Relaxed point defects in GeCuPSe (Pca21)

Each is one defect in a periodic cell, named by the atoms that it adds and removes. Nearby atoms may have rearranged, and its site needn't be the most stable one. Unless it was free, the lattice is the bulk crystal's, which may come from another functional.

One P vacancy (Cu16Ge16P15Se16, charge -3), relaxed in r2SCAN:
63
Lattice="-6.6342 -7.7348 6.323 6.6342 -7.7348 6.323 -6.6342 7.7348 6.323" pbc="T T T"
Se 0.438 -2.795 2.443
Ge -0.415 -0.514 3.01
P -0.568 -1.054 5.457
P -3.849 0.996 5.484
Se -0.468 -4.846 5.559
Se -3.808 -2.919 5.584
Ge 0.568 -6.838 6.278
Cu 3.901 -5.008 6.258
Cu -6.122 -2.769 6.319
Ge -2.725 -0.933 6.281
Ge -6.068 0.908 6.258
Cu -2.755 2.72 6.346
Cu -2.774 -5.033 6.351
Cu 0.544 -2.75 6.359
Cu -6.091 4.988 6.376
Ge -6.054 -6.847 6.643
Se 0.462 -10.653 8.744
P 3.899 -8.799 8.68
P -2.847 -8.65 8.686
P 0.537 -6.728 8.667
Se 3.774 -4.902 8.661
Se -2.773 -4.798 8.738
Se -6.116 -2.925 8.719
Se 0.53 -2.907 8.744
P -2.765 -1.004 8.666
P -6.087 1.03 8.659
Se -2.834 2.925 8.742
Ge -4.236 -6.697 9.296
Ge -0.626 -8.646 9.413
Ge 2.75 -6.917 9.412
Ge -7.175 -0.921 9.445
Ge -3.868 0.919 9.435
Cu 2.758 -10.497 9.516
Cu -3.88 -10.439 9.483
Cu -0.527 -5.005 9.527
Cu -3.809 -2.75 9.496
Ge -0.556 -0.933 9.485
Cu -7.14 2.795 9.476
Cu -7.423 -4.675 9.678
P -0.547 -8.759 11.809
P -3.853 -6.753 11.785
P -7.176 -1.043 11.833
P -0.51 -0.987 11.835
P -10.535 0.981 11.827
P -3.849 0.976 11.819
Se -0.435 -12.61 11.897
Se -3.794 -10.651 11.885
Se -0.491 -4.83 11.907
Se -10.414 -2.924 11.907
Se -3.805 -2.926 11.887
Se -7.066 -4.9 11.963
Ge -2.762 -8.636 12.591
Ge -6.026 -6.944 12.629
Ge -2.713 -0.952 12.622
Ge -9.4 -0.898 12.63
Cu -2.8 -5.023 12.679
Cu -6.086 -2.762 12.691
P -2.745 -8.775 14.985
P -6.076 -6.751 15.002
Se -2.828 -4.851 15.068
Cu -3.803 -10.515 15.846
Ge -3.857 -6.854 15.8
Cu -7.176 -5.021 15.835

One Cu vacancy (Cu15Ge16P16Se16, charge -1), relaxed in r2SCAN:
63
Lattice="-6.6342 -7.7348 6.323 6.6342 -7.7348 6.323 -6.6342 7.7348 6.323" pbc="T T T"
Se 0.484 -2.901 2.426
Ge -0.562 -0.904 3.127
P -3.861 -6.716 5.514
P 2.792 -6.699 5.506
P -0.538 -1.016 5.513
P -3.847 1.021 5.512
Se -0.508 -4.823 5.584
Se -3.893 -2.865 5.626
Ge -6.09 -6.844 6.269
Ge 0.567 -6.807 6.282
Cu 3.937 -4.993 6.329
Cu -2.817 -4.934 6.324
Ge -2.761 -0.942 6.269
Ge -6.071 0.867 6.282
Cu 0.546 -2.747 6.354
Cu -2.767 2.75 6.361
Cu -6.086 4.96 6.369
Se -6.203 -2.859 8.592
P -2.775 -8.753 8.674
P 3.85 -8.77 8.68
P -6.102 -6.707 8.666
P 0.545 -6.703 8.67
Se -2.842 -4.828 8.733
Se 3.813 -4.828 8.735
Se 0.483 -2.906 8.741
P -2.787 -1.036 8.669
P -6.098 1.022 8.675
Se -2.819 2.91 8.749
Se 0.477 -10.636 8.75
Ge -3.886 -6.82 9.444
Ge 2.762 -6.813 9.447
Ge -0.572 -0.918 9.446
Ge -3.877 0.913 9.437
Cu -3.859 -10.476 9.531
Ge -0.562 -8.634 9.468
Cu -0.554 -4.986 9.522
Cu -7.13 -4.922 9.493
Cu -3.949 -2.748 9.478
Ge -7.181 -0.936 9.451
Cu -7.186 2.748 9.521
Cu 2.77 -10.476 9.582
P -0.514 -8.821 11.838
P -3.852 -6.716 11.833
P -0.548 -1.062 11.834
P -7.161 -1.02 11.845
Se -3.793 -10.642 11.915
Se -0.476 -4.856 11.91
Se -7.113 -4.822 11.889
Se -10.43 -2.901 11.897
Se -3.816 -2.907 11.88
Se -0.393 -12.554 11.959
Ge -2.724 -8.644 12.602
Ge -6.07 -6.815 12.61
Ge -9.377 -0.908 12.608
Ge -2.764 -0.922 12.608
Cu -2.773 -4.984 12.679
Cu -6.088 -2.749 12.696
P -2.77 -8.74 14.994
P -6.102 -6.705 15.001
Se -2.844 -4.819 15.068
Cu -3.854 -10.478 15.83
Ge -3.882 -6.819 15.771
Cu -7.17 -4.993 15.913

One Ge vacancy (Cu16Ge15P16Se16, charge -4), relaxed in r2SCAN:
63
Lattice="-6.6342 -7.7348 6.323 6.6342 -7.7348 6.323 -6.6342 7.7348 6.323" pbc="T T T"
Se 0.488 -2.889 2.412
Ge -0.478 -0.815 3.105
P 2.822 -6.727 5.52
P -0.545 -1.006 5.509
P -3.863 1.008 5.486
P -4.143 -6.779 5.558
Se -0.522 -4.841 5.58
Se -3.847 -2.919 5.582
Ge 0.587 -6.822 6.247
Cu -2.868 -5.105 6.315
Cu 4.028 -5.02 6.274
Cu -6.212 -2.774 6.286
Cu 0.533 -2.746 6.347
Ge -2.761 -0.94 6.274
Ge -6.09 0.957 6.258
Cu -2.798 2.748 6.342
Cu -6.136 5.127 6.332
P -6.051 -6.764 8.458
P 3.92 -8.763 8.626
P -2.789 -8.721 8.627
Se 0.49 -10.623 8.743
P 0.552 -6.714 8.653
Se -2.84 -4.876 8.733
Se 3.828 -4.848 8.715
Se -6.175 -2.93 8.71
Se 0.485 -2.9 8.73
P -2.777 -1.021 8.664
P -6.103 1.015 8.66
Se -2.825 2.885 8.736
Ge -0.591 -8.635 9.425
Ge 2.784 -6.847 9.405
Ge -7.195 -0.938 9.446
Cu -3.844 -10.47 9.503
Cu 2.811 -10.461 9.51
Ge -3.994 -6.84 9.456
Cu -7.117 -5.117 9.516
Cu -0.541 -4.989 9.51
Cu -3.863 -2.767 9.487
Ge -3.887 0.901 9.457
Cu -7.172 2.756 9.513
Ge -0.592 -0.939 9.579
P -0.539 -8.719 11.821
P -7.174 -1.023 11.83
Se -3.809 -10.654 11.902
P -3.844 -6.73 11.853
Se -7.127 -4.857 11.91
Se -0.47 -4.755 11.898
Se -10.428 -2.88 11.917
Se -3.86 -2.935 11.884
P -0.495 -0.781 11.875
Se -0.341 -12.623 11.966
Ge -2.657 -0.977 12.531
Ge -9.435 -0.788 12.534
Ge -2.753 -8.658 12.612
Ge -6.054 -6.84 12.671
Cu -2.77 -4.977 12.665
Cu -6.112 -2.745 12.698
P -2.787 -8.748 14.999
P -6.1 -6.737 15.055
Se -2.836 -4.842 15.056
Cu -3.85 -10.502 15.85
Ge -3.868 -6.827 15.905
Cu -7.167 -4.989 15.952

One Ge vacancy (Cu16Ge15P16Se16, charge -2), relaxed in r2SCAN:
63
Lattice="-6.6342 -7.7348 6.323 6.6342 -7.7348 6.323 -6.6342 7.7348 6.323" pbc="T T T"
Se 0.485 -2.886 2.408
Ge -0.479 -0.809 3.11
P -0.535 -1.018 5.512
P -3.857 1.016 5.489
P -4.107 -6.729 5.551
Se -0.502 -4.837 5.577
Se -3.812 -2.915 5.576
Ge 0.563 -6.84 6.266
Cu -2.815 -5.091 6.318
Cu 3.917 -4.999 6.319
Cu -6.147 -2.83 6.266
Ge -2.751 -0.926 6.287
Ge -6.08 0.937 6.271
Cu -2.786 2.756 6.345
Cu -6.123 5.106 6.324
Cu 0.544 -2.763 6.356
P -6.05 -6.758 8.463
P 3.921 -8.767 8.637
P -2.796 -8.719 8.645
Se 0.495 -10.637 8.726
P 0.543 -6.715 8.666
Se -2.828 -4.867 8.733
Se 3.834 -4.843 8.735
Se -6.161 -2.921 8.713
Se 0.493 -2.9 8.74
P -2.768 -1.024 8.671
P -6.098 1.022 8.667
Se -2.818 2.896 8.737
Ge -0.583 -8.65 9.426
Ge 2.782 -6.848 9.41
Ge -7.194 -0.929 9.449
Cu -3.858 -10.484 9.491
Cu 2.802 -10.473 9.5
Ge -3.989 -6.821 9.457
Cu -7.11 -5.088 9.502
Cu -0.541 -4.982 9.516
Cu -3.854 -2.772 9.482
Ge -3.878 0.901 9.458
Cu -7.176 2.764 9.513
Ge -0.587 -0.94 9.586
P -0.53 -8.756 11.828
P -7.209 -1.024 11.838
P -3.835 0.976 11.847
Se -0.488 -12.571 11.909
Se -3.798 -10.669 11.885
P -3.846 -6.738 11.852
Se -7.129 -4.855 11.9
Se -0.482 -4.776 11.902
Se -10.438 -2.88 11.909
Se -3.865 -2.937 11.872
P -0.473 -0.764 11.891
Ge -2.649 -0.995 12.543
Ge -2.749 -8.664 12.626
Ge -9.471 -0.798 12.56
Ge -6.065 -6.835 12.655
Cu -2.781 -4.979 12.655
Cu -6.111 -2.746 12.671
P -2.791 -8.738 15.015
P -6.097 -6.749 15.038
Se -2.819 -4.829 15.045
Cu -3.847 -10.502 15.838
Ge -3.864 -6.8 15.89
Cu -7.165 -4.994 15.925

One Ge vacancy (Cu16Ge15P16Se16, charge -3, atomic moments summing to 0.8 μB), relaxed in r2SCAN:
63
Lattice="-6.6342 -7.7348 6.323 6.6342 -7.7348 6.323 -6.6342 7.7348 6.323" pbc="T T T"
Se 0.484 -2.887 2.407
Ge -0.481 -0.814 3.103
P -4.112 -6.756 5.543
P 2.794 -6.754 5.522
P -0.544 -1.011 5.508
P -3.855 1.012 5.487
Se -0.499 -4.834 5.576
Se -3.807 -2.929 5.578
Ge 0.565 -6.832 6.258
Cu -2.814 -5.118 6.319
Cu 3.917 -5.002 6.322
Cu -6.144 -2.796 6.306
Ge -2.756 -0.934 6.279
Ge -6.075 0.94 6.269
Cu -2.794 2.754 6.347
Cu -6.134 5.125 6.327
Cu 0.536 -2.748 6.353
P -6.049 -6.761 8.469
P 3.92 -8.759 8.627
P -2.794 -8.718 8.636
Se 0.502 -10.635 8.729
P 0.545 -6.72 8.661
Se -2.83 -4.873 8.733
Se 3.826 -4.843 8.743
Se -6.16 -2.929 8.73
Se 0.481 -2.894 8.736
P -2.775 -1.023 8.665
P -6.098 1.017 8.667
Se -2.819 2.892 8.74
Ge -0.587 -8.653 9.42
Ge 2.779 -6.849 9.407
Ge -7.198 -0.934 9.445
Cu -3.853 -10.475 9.495
Cu 2.815 -10.462 9.503
Ge -3.989 -6.828 9.455
Cu -7.114 -5.11 9.518
Cu -0.537 -4.987 9.514
Cu -3.849 -2.771 9.493
Ge -3.88 0.901 9.455
Cu -7.174 2.757 9.511
Ge -0.595 -0.937 9.579
P -0.529 -8.749 11.823
P -3.837 -6.738 11.849
P -7.2 -1.021 11.831
Se -0.493 -12.539 11.907
Se -3.81 -10.655 11.891
Se -7.132 -4.858 11.91
Se -0.473 -4.776 11.902
Se -10.436 -2.879 11.92
Se -3.863 -2.936 11.885
P -0.487 -0.765 11.881
Ge -2.656 -0.984 12.53
Ge -9.456 -0.792 12.547
Ge -2.745 -8.663 12.62
Ge -6.055 -6.837 12.655
Cu -2.774 -4.978 12.655
Cu -6.121 -2.741 12.678
P -2.79 -8.749 15.006
P -6.082 -6.757 15.037
Se -2.829 -4.833 15.047
Cu -3.856 -10.499 15.851
Ge -3.85 -6.817 15.892
Cu -7.147 -4.999 15.916

One interstitial Se atom (Cu16Ge16P16Se17, charge -2), loosely relaxed in r2SCAN:
65
Lattice="-6.6342 -7.7348 6.323 6.6342 -7.7348 6.323 -6.6342 7.7348 6.323" pbc="T T T"
Se 0.497 -2.928 2.41
Ge -0.548 -0.936 3.13
Se -3.883 -2.942 5.499
P -0.564 -1.064 5.525
P -3.838 0.949 5.522
Se -0.399 -4.875 5.567
Ge -6.087 -6.871 6.307
Ge 0.616 -6.871 6.305
Cu 3.879 -5.064 6.298
Cu -2.711 -5.03 6.303
Cu -6.139 -2.781 6.325
Ge -2.783 -1.019 6.306
Ge -6.065 0.869 6.268
Cu -6.127 4.917 6.339
Cu 0.573 -2.746 6.375
Cu -2.819 2.692 6.4
Se -2.265 -3.811 8.406
P -2.706 -8.87 8.637
P -6.211 -6.75 8.629
P -5.953 1.013 8.647
P 3.899 -8.806 8.659
P 0.576 -6.775 8.698
Se -2.535 -6.522 8.669
Se 3.668 -4.859 8.666
Se -6.33 -2.936 8.698
P -2.793 -1.239 8.699
Se 0.793 -2.794 8.755
Se -2.796 3.069 8.753
Ge -0.502 -8.793 9.405
Ge -0.546 -0.981 9.447
Ge -7.138 -0.842 9.436
Ge -3.687 0.925 9.361
Cu 2.873 -10.545 9.474
Ge 2.782 -6.898 9.452
Cu -7.404 -5.102 9.526
Cu -0.299 -4.882 9.522
Cu -7.057 2.701 9.519
Cu -3.891 -10.443 9.562
Cu -4.135 -2.987 9.581
Ge -4.46 -5.568 9.812
P -0.564 -8.784 11.797
P -0.538 -1.065 11.825
P -7.147 -1.039 11.805
P -3.838 0.955 11.774
Se -0.482 -12.611 11.878
Se -3.781 -10.696 11.923
P -3.956 -6.745 11.863
Se -7.177 -4.884 11.897
Se -0.518 -4.881 11.886
Se -10.459 -2.997 11.886
P -10.48 0.946 11.861
Se -3.786 -2.974 11.952
Ge -2.784 -8.652 12.577
Cu -6.107 -2.797 12.631
Ge -9.358 -1.051 12.607
Ge -2.746 -0.948 12.596
Ge -6.1 -6.866 12.678
Cu -2.795 -5.087 12.755
P -2.681 -8.698 14.98
P -6.139 -6.75 15.046
Se -6.01 -2.992 15.015
Se -2.74 -4.894 15.128
Ge -3.888 -6.853 15.791
Cu -7.154 -4.97 15.812
Cu -3.607 -10.436 15.893

One interstitial Se atom (Cu16Ge16P16Se17, charge -1, atomic moments summing to 0.8 μB), relaxed in r2SCAN:
65
Lattice="-6.6342 -7.7348 6.323 6.6342 -7.7348 6.323 -6.6342 7.7348 6.323" pbc="T T T"
Se 0.517 -2.919 2.421
Ge -0.547 -0.938 3.135
Se -3.866 -2.971 5.543
P -0.557 -1.072 5.534
P -3.84 0.942 5.523
Se -0.431 -4.884 5.571
Ge -6.102 -6.867 6.313
Ge 0.61 -6.869 6.292
Cu 3.892 -5.054 6.306
Cu -6.123 -2.781 6.33
Ge -2.772 -1.005 6.327
Ge -6.068 0.877 6.264
Cu -2.773 -5.088 6.357
Cu 0.566 -2.775 6.378
Cu -2.786 2.668 6.393
Cu -6.105 4.924 6.352
Se -2.252 -3.768 8.326
P -2.701 -8.834 8.627
P -6.22 -6.737 8.636
Se -2.514 -6.459 8.624
P -5.992 1.032 8.645
P 3.892 -8.825 8.674
P 0.601 -6.789 8.686
Se 3.661 -4.852 8.672
Se -6.302 -2.938 8.7
P -2.811 -1.122 8.718
Se 0.742 -2.811 8.768
Se -2.794 3.046 8.751
Ge -0.494 -8.785 9.407
Ge -7.143 -0.854 9.432
Ge -3.748 0.965 9.395
Cu 2.852 -10.567 9.507
Ge 2.796 -6.9 9.455
Cu -7.404 -5.069 9.523
Cu -0.376 -4.912 9.487
Cu -4.084 -2.995 9.545
Ge -0.554 -0.955 9.459
Cu -7.077 2.729 9.522
Cu -3.857 -10.433 9.55
Ge -4.459 -5.57 9.824
P -0.554 -8.785 11.803
P -7.132 -1.05 11.8
P -0.533 -1.067 11.835
P -10.508 0.895 11.831
P -3.832 0.962 11.797
Se -0.475 -12.603 11.873
Se -3.787 -10.708 11.918
P -3.928 -6.753 11.865
Se -7.153 -4.886 11.897
Se -0.509 -4.869 11.877
Se -10.443 -3.017 11.897
Se -3.77 -2.983 11.928
Ge -2.78 -8.675 12.577
Cu -6.078 -2.799 12.627
Ge -9.344 -1.067 12.593
Ge -2.743 -0.96 12.603
Ge -6.084 -6.872 12.665
Cu -2.78 -5.084 12.752
P -2.695 -8.722 14.98
P -6.127 -6.746 15.031
Se -6.025 -2.99 15.017
Se -2.751 -4.89 15.126
Ge -3.885 -6.857 15.771
Cu -7.154 -4.978 15.811
Cu -3.661 -10.443 15.898

One interstitial P atom (Cu16Ge16P17Se16, charge +1), relaxed in r2SCAN:
65
Lattice="-6.6342 -7.7348 6.323 6.6342 -7.7348 6.323 -6.6342 7.7348 6.323" pbc="T T T"
Ge -0.672 -1.047 3.126
P 2.76 -6.73 5.511
Se -0.496 -4.872 5.534
Se -3.868 -2.913 5.488
P -0.591 -1.079 5.514
P -3.871 0.992 5.508
Ge -6.138 -6.86 6.309
Ge 0.553 -6.863 6.286
Cu -2.784 -5.051 6.332
Cu -6.116 -2.761 6.335
Ge -2.804 -0.957 6.272
Ge -6.086 0.898 6.277
Cu 3.843 -5.01 6.354
Cu 0.548 -2.77 6.354
Cu -2.784 2.692 6.383
Cu -6.093 4.975 6.363
P -4.059 -4.919 8.278
Se -2.029 -4.043 8.398
P 3.778 -8.829 8.632
P -2.793 -8.768 8.677
P -6.256 -6.866 8.694
P 0.558 -6.755 8.666
Se 3.794 -4.869 8.731
Se -6.236 -2.891 8.728
Se 0.735 -2.782 8.746
P -2.813 -0.972 8.666
P -6.09 1.052 8.655
Se -6.157 4.766 8.744
Se -2.834 2.939 8.754
Cu 2.656 -10.528 9.441
Ge -4.035 -6.932 9.448
Ge 2.765 -6.869 9.442
Cu -3.908 -2.826 9.413
Ge -0.56 -0.921 9.437
Ge -3.889 0.969 9.448
Cu -3.875 -10.486 9.521
Ge -0.588 -8.658 9.458
Cu -7.21 -5.058 9.535
Ge -7.196 -0.846 9.452
Cu -7.247 2.736 9.477
Cu -0.219 -4.933 9.598
P -0.569 -8.767 11.834
P -3.902 -6.741 11.815
Se -3.825 -2.955 11.836
P -0.565 -1.06 11.817
P -7.187 -1.045 11.825
P -10.536 0.929 11.822
Se -0.507 -12.585 11.911
Se -3.806 -10.669 11.893
Se -7.146 -4.862 11.9
Se -0.507 -4.835 11.916
Se -10.437 -2.963 11.946
Ge -2.783 -8.668 12.6
Ge -6.117 -6.86 12.601
Cu -2.812 -5.016 12.645
Cu -6.097 -2.78 12.636
Ge -9.392 -0.972 12.62
Ge -2.787 -0.955 12.573
P -2.749 -8.749 14.991
P -6.143 -6.709 14.992
Se -2.888 -4.848 15.035
Se -6.241 -2.92 15.015
Ge -3.914 -6.848 15.743
Cu -3.662 -10.504 15.932
Cu -7.194 -4.991 15.862

One interstitial P atom (Cu16Ge16P17Se16, charge +3), loosely relaxed in r2SCAN:
65
Lattice="-6.6342 -7.7348 6.323 6.6342 -7.7348 6.323 -6.6342 7.7348 6.323" pbc="T T T"
Se 0.496 -2.952 2.415
Ge -0.54 -0.97 3.12
P 2.78 -6.635 5.496
Se -3.774 -2.919 5.507
P -0.538 -1.095 5.504
P -3.879 0.988 5.511
Se -0.46 -4.861 5.569
Cu -6.05 -2.814 6.14
Ge -6.012 -6.827 6.233
Ge 0.585 -6.845 6.292
Cu -2.734 -4.963 6.303
Ge -2.753 -0.936 6.271
Ge -6.09 0.892 6.268
Cu 3.88 -4.934 6.372
Cu 0.559 -2.801 6.365
Cu -6.09 4.96 6.37
Cu -3.067 2.795 6.46
P -6.065 -6.787 8.618
Se -6.181 -2.871 8.641
P -2.768 -8.77 8.656
P 3.885 -8.743 8.666
P 0.55 -6.724 8.669
Se -2.778 -4.844 8.665
Se 3.81 -4.838 8.735
Se 0.496 -2.938 8.732
P -2.751 -1.003 8.658
P -6.075 1.043 8.653
Se -2.832 2.938 8.782
Cu 2.758 -10.484 9.434
Ge -0.543 -8.677 9.404
Ge -3.853 -6.83 9.41
Ge -0.53 -0.939 9.44
Ge -3.864 0.93 9.442
Cu -3.878 -10.461 9.528
Ge 2.762 -6.838 9.46
Cu -7.21 -5.051 9.516
Cu -0.525 -4.997 9.51
Cu -3.799 -2.786 9.494
Ge -7.234 -0.815 9.461
Cu -7.187 2.741 9.512
P -5.355 -4.157 10.559
P -0.558 -8.766 11.805
P -3.891 -6.662 11.782
P -7.142 -1.068 11.817
P -0.487 -1.026 11.825
P -10.429 1.026 11.806
Se -0.5 -12.595 11.865
Se -3.807 -10.625 11.896
Se -0.478 -4.842 11.884
Se -10.467 -2.877 11.857
Se -7.396 -4.947 11.991
Se -3.584 -2.795 11.953
Cu -5.99 -2.934 12.476
Ge -2.776 -8.625 12.584
Ge -6.088 -6.911 12.613
Ge -9.374 -0.929 12.6
Ge -2.641 -0.705 12.65
Cu -2.742 -5.012 12.679
Se -6.137 -2.932 14.941
P -2.784 -8.757 14.967
P -6.094 -6.73 14.987
Se -2.818 -4.835 15.044
Ge -3.868 -6.82 15.747
Cu -3.851 -10.494 15.807
Cu -7.158 -4.984 15.808

One interstitial P atom (Cu16Ge16P17Se16, charge -1), relaxed in r2SCAN:
65
Lattice="-6.6342 -7.7348 6.323 6.6342 -7.7348 6.323 -6.6342 7.7348 6.323" pbc="T T T"
Se 0.457 -2.959 2.446
Ge -0.666 -1.016 3.134
P 2.736 -6.73 5.518
Se -3.908 -2.882 5.53
P -0.609 -1.063 5.518
P -3.879 1.012 5.518
P -3.89 -6.708 5.56
Se -0.541 -4.852 5.566
Ge -6.118 -6.86 6.341
Ge 0.533 -6.826 6.298
Cu 0.534 -2.76 6.332
Ge -2.817 -0.933 6.31
Ge -6.097 0.907 6.303
Cu 3.846 -5.029 6.36
Cu -2.865 -4.919 6.433
Cu -6.161 -2.755 6.408
Cu -2.797 2.724 6.386
Cu -6.119 4.967 6.388
P -4.046 -4.892 8.419
Se -1.988 -3.978 8.568
Se 0.409 -10.657 8.721
P -2.796 -8.761 8.709
P 3.785 -8.822 8.654
P -6.234 -6.845 8.705
P 0.562 -6.742 8.673
Se 3.812 -4.868 8.741
Se 0.795 -2.756 8.722
P -2.853 -0.964 8.704
P -6.105 1.089 8.688
Se -6.23 -2.844 8.795
Se -2.845 2.99 8.757
Ge -0.583 -0.957 9.443
Cu -3.884 -10.469 9.544
Cu 2.685 -10.537 9.473
Ge -0.581 -8.653 9.479
Ge -4.016 -6.895 9.462
Ge 2.761 -6.863 9.452
Cu -7.195 -5.036 9.536
Ge -7.233 -0.815 9.465
Ge -3.894 1.01 9.456
Cu -7.283 2.75 9.517
Cu -0.08 -4.883 9.607
Cu -3.907 -2.756 9.558
P -0.567 -8.767 11.846
P -3.913 -6.762 11.826
P -0.551 -1.055 11.82
P -7.218 -1.005 11.845
Se -0.504 -12.585 11.934
Se -3.82 -10.697 11.905
Se -7.154 -4.838 11.903
Se -0.514 -4.833 11.919
Se -3.848 -2.954 11.919
Se -10.451 -2.926 11.964
Ge -2.794 -8.685 12.618
Ge -6.136 -6.851 12.614
Ge -2.782 -0.948 12.59
Cu -2.819 -5.038 12.663
Cu -6.138 -2.741 12.663
Ge -9.424 -0.914 12.654
P -2.773 -8.713 15.016
P -6.185 -6.722 14.996
Se -2.924 -4.887 15.06
Ge -3.989 -6.879 15.806
Cu -3.623 -10.504 15.943
Cu -7.218 -4.996 15.876

One interstitial P atom (Cu16Ge16P17Se16, charge -3), loosely relaxed in r2SCAN:
65
Lattice="-6.6342 -7.7348 6.323 6.6342 -7.7348 6.323 -6.6342 7.7348 6.323" pbc="T T T"
Se 0.489 -2.897 2.448
Ge -0.538 -0.863 3.116
P 2.706 -6.687 5.514
P -0.542 -0.997 5.503
P -3.79 1.04 5.507
Se -0.525 -4.858 5.63
Se -3.625 -3.025 5.619
Ge -5.97 -6.851 6.214
Ge 0.434 -6.925 6.292
Cu 3.842 -4.996 6.344
Cu -5.892 -2.866 6.31
Cu 0.544 -2.738 6.337
Ge -2.759 -0.935 6.277
Ge -5.985 0.932 6.288
Cu -2.779 2.798 6.335
Cu -6.206 5 6.395
Cu -2.819 -5.44 6.515
P -2.156 -7.459 7.437
P -6.023 1.03 8.643
P 3.874 -8.713 8.69
P 0.534 -6.765 8.667
P -5.984 -6.732 8.678
Se 3.795 -4.788 8.719
Se -5.994 -3.041 8.677
Se 0.502 -2.872 8.726
P -2.798 -0.986 8.679
Se -2.86 3.005 8.715
Se 0.506 -10.627 8.757
Se -2.888 -4.769 8.905
P -2.757 -8.564 9.146
Ge -7.01 -1.015 9.257
Cu -7.2 -5.036 9.418
Cu -0.539 -4.989 9.449
Ge -0.599 -0.898 9.445
Cu -3.876 -10.427 9.525
Ge 2.758 -6.782 9.453
Ge -3.832 0.976 9.46
Cu 2.82 -10.444 9.574
Ge -0.492 -8.662 9.639
Cu -3.815 -2.677 9.59
Cu -7.133 2.706 9.565
Ge -3.954 -6.684 9.996
P -10.582 1.037 11.277
P -7.128 -1.085 11.553
Se -7.176 -4.759 11.813
Se -0.44 -4.844 11.837
P -0.602 -1.007 11.826
Se -0.497 -12.576 11.936
Se -3.791 -10.641 11.914
Se -10.552 -2.937 11.919
Se -3.86 -2.853 11.942
Ge -9.421 -0.883 11.949
P -0.329 -8.818 11.955
P -3.907 -6.676 12.475
Ge -2.626 -8.69 12.649
Ge -2.792 -0.858 12.617
Ge -6.245 -6.754 12.668
Cu -2.678 -4.815 12.658
Cu -6.174 -2.721 12.694
P -2.618 -8.81 14.975
P -6.336 -6.653 14.975
Ge -3.941 -6.779 15.142
Se -2.726 -4.686 15.06
Cu -3.83 -10.448 15.845
Cu -7.26 -4.901 15.902

One interstitial P atom (Cu16Ge16P17Se16, charge +2, atomic moments summing to 0.7 μB), loosely relaxed in r2SCAN:
65
Lattice="-6.6342 -7.7348 6.323 6.6342 -7.7348 6.323 -6.6342 7.7348 6.323" pbc="T T T"
Ge -0.528 -0.984 3.118
P -3.784 -6.704 5.48
P 2.789 -6.644 5.5
Se -3.773 -2.917 5.518
P -0.535 -1.113 5.506
P -3.89 0.99 5.507
Se -0.448 -4.859 5.565
Cu -6.053 -2.816 6.135
Ge -5.996 -6.831 6.229
Ge 0.592 -6.844 6.287
Cu -2.725 -4.967 6.31
Ge -2.751 -0.929 6.268
Ge -6.096 0.893 6.264
Cu 3.877 -4.936 6.367
Cu 0.569 -2.806 6.365
Cu -6.09 4.956 6.37
Cu -3.085 2.79 6.468
P -6.073 -6.795 8.61
Se -6.185 -2.894 8.645
P -2.778 -8.748 8.656
P 3.895 -8.744 8.669
P 0.568 -6.741 8.666
Se -2.739 -4.843 8.674
Se 3.789 -4.829 8.728
Se 0.509 -2.929 8.74
P -2.755 -1.002 8.657
P -6.076 1.041 8.651
Se -6.136 4.762 8.736
Se -2.825 2.94 8.787
Cu 2.752 -10.475 9.446
Ge -0.551 -8.678 9.404
Ge -3.862 -6.798 9.416
Ge -0.531 -0.937 9.443
Ge -3.864 0.932 9.444
Cu -3.876 -10.449 9.525
Ge 2.773 -6.838 9.456
Cu -7.244 -5.081 9.517
Cu -0.483 -5.008 9.512
Cu -3.783 -2.796 9.501
Ge -7.223 -0.82 9.466
Cu -7.195 2.726 9.512
P -5.422 -4.13 10.543
P -0.559 -8.767 11.807
P -3.893 -6.644 11.791
P -7.146 -1.059 11.821
P -0.468 -1.021 11.827
Se -0.493 -12.603 11.868
Se -3.798 -10.617 11.899
Se -0.49 -4.842 11.883
Se -10.463 -2.877 11.86
Se -7.425 -5.008 11.983
Se -3.598 -2.765 11.952
Cu -6.038 -2.926 12.463
Ge -2.774 -8.613 12.577
Ge -6.091 -6.925 12.608
Ge -9.374 -0.922 12.598
Ge -2.624 -0.724 12.646
Cu -2.761 -4.98 12.68
Se -6.144 -2.927 14.941
P -2.769 -8.75 14.962
P -6.089 -6.734 14.984
Se -2.828 -4.826 15.048
Ge -3.86 -6.821 15.748
Cu -3.842 -10.473 15.812
Cu -7.146 -4.983 15.805
